Relaxed structures: Fe8Co4SiGe3

In Fe8Co4SiGe3, every Si atom was replaced by Ga, Sn or Pb. Each began in the structure of Fe8Co4SiGe3, and the atoms and the lattice relaxed within its symmetry.

Fe8Co4SiGe3 (P-43m), spin-polarized, relaxed in r2SCAN:
{"group": "P-43m", "cell": {"a": 5.664}, "sites": [["Co", "4e", 0.2469, 0.2469, 0.2469], ["Fe", "1b", 0.5, 0.5, 0.5], ["Fe", "3d", 0, 0, 0.5], ["Fe", "4e", 0.2475, 0.2475, 0.7525], ["Ge", "3c", 0, 0.5, 0.5], ["Si", "1a", 0, 0, 0]]}

Fe8Co4SiGe3 (P-43m), spin-polarized, relaxed in HSE06 (doubtful):
{"group": "P-43m", "cell": {"a": 5.778}, "sites": [["Co", "4e", 0.2448, 0.2448, 0.2448], ["Fe", "1b", 0.5, 0.5, 0.5], ["Fe", "3d", 0, 0, 0.5], ["Fe", "4e", 0.2476, 0.2476, 0.7524], ["Ge", "3c", 0, 0.5, 0.5], ["Si", "1a", 0, 0, 0]]}

Fe8Co4GaGe3 (P-43m), spin-polarized, relaxed in PBEsol:
{"group": "P-43m", "cell": {"a": 5.629}, "sites": [["Co", "4e", 0.2508, 0.2508, 0.2508], ["Fe", "1b", 0.5, 0.5, 0.5], ["Fe", "3d", 0, 0, 0.5], ["Fe", "4e", 0.2516, 0.2516, 0.7484], ["Ga", "1a", 0, 0, 0], ["Ge", "3c", 0, 0.5, 0.5]]}

Fe8Co4GaGe3 (P-43m), spin-polarized, relaxed in HSE06:
{"group": "P-43m", "cell": {"a": 5.806}, "sites": [["Co", "4e", 0.2549, 0.2549, 0.2549], ["Fe", "1b", 0.5, 0.5, 0.5], ["Fe", "3d", 0, 0, 0.5], ["Fe", "4e", 0.2495, 0.2495, 0.7505], ["Ga", "1a", 0, 0, 0], ["Ge", "3c", 0, 0.5, 0.5]]}

Fe8Co4GaGe3 (P-43m), spin-polarized, relaxed in HISS (doubtful):
{"group": "P-43m", "cell": {"a": 5.908}, "sites": [["Co", "4e", 0.2494, 0.2494, 0.2494], ["Fe", "1b", 0.5, 0.5, 0.5], ["Fe", "3d", 0, 0, 0.5], ["Fe", "4e", 0.2511, 0.2511, 0.7489], ["Ga", "1a", 0, 0, 0], ["Ge", "3c", 0, 0.5, 0.5]]}

Fe8Co4SnGe3 (P-43m), spin-polarized, relaxed in PBEsol:
{"group": "P-43m", "cell": {"a": 5.699}, "sites": [["Co", "4e", 0.2565, 0.2565, 0.2565], ["Fe", "1b", 0.5, 0.5, 0.5], ["Fe", "3d", 0, 0, 0.5], ["Fe", "4e", 0.2569, 0.2569, 0.7431], ["Ge", "3c", 0, 0.5, 0.5], ["Sn", "1a", 0, 0, 0]]}

Fe8Co4SnGe3 (P-43m), spin-polarized, relaxed in HSE06:
{"group": "P-43m", "cell": {"a": 5.891}, "sites": [["Co", "4e", 0.2554, 0.2554, 0.2554], ["Fe", "1b", 0.5, 0.5, 0.5], ["Fe", "3d", 0, 0, 0.5], ["Fe", "4e", 0.258, 0.258, 0.742], ["Ge", "3c", 0, 0.5, 0.5], ["Sn", "1a", 0, 0, 0]]}

Fe8Co4SnGe3 (P-43m), spin-polarized, relaxed in HISS (doubtful):
{"group": "P-43m", "cell": {"a": 5.953}, "sites": [["Co", "4e", 0.2566, 0.2566, 0.2566], ["Fe", "1b", 0.5, 0.5, 0.5], ["Fe", "3d", 0, 0, 0.5], ["Fe", "4e", 0.2557, 0.2557, 0.7443], ["Ge", "3c", 0, 0.5, 0.5], ["Sn", "1a", 0, 0, 0]]}

Fe8Co4PbGe3 (P-43m), spin-polarized, relaxed in PBEsol:
{"group": "P-43m", "cell": {"a": 5.729}, "sites": [["Co", "4e", 0.2592, 0.2592, 0.2592], ["Fe", "1b", 0.5, 0.5, 0.5], ["Fe", "3d", 0, 0, 0.5], ["Fe", "4e", 0.2592, 0.2592, 0.7408], ["Ge", "3c", 0, 0.5, 0.5], ["Pb", "1a", 0, 0, 0]]}

Fe8Co4PbGe3 (P-43m), spin-polarized, relaxed in HSE06:
{"group": "P-43m", "cell": {"a": 5.913}, "sites": [["Co", "4e", 0.2617, 0.2617, 0.2617], ["Fe", "1b", 0.5, 0.5, 0.5], ["Fe", "3d", 0, 0, 0.5], ["Fe", "4e", 0.2561, 0.2561, 0.7439], ["Ge", "3c", 0, 0.5, 0.5], ["Pb", "1a", 0, 0, 0]]}

Fe8Co4PbGe3 (P-43m), spin-polarized, relaxed in HISS (doubtful):
{"group": "P-43m", "cell": {"a": 6.024}, "sites": [["Co", "4e", 0.258, 0.258, 0.258], ["Fe", "1b", 0.5, 0.5, 0.5], ["Fe", "3d", 0, 0, 0.5], ["Fe", "4e", 0.2568, 0.2568, 0.7432], ["Ge", "3c", 0, 0.5, 0.5], ["Pb", "1a", 0, 0, 0]]}
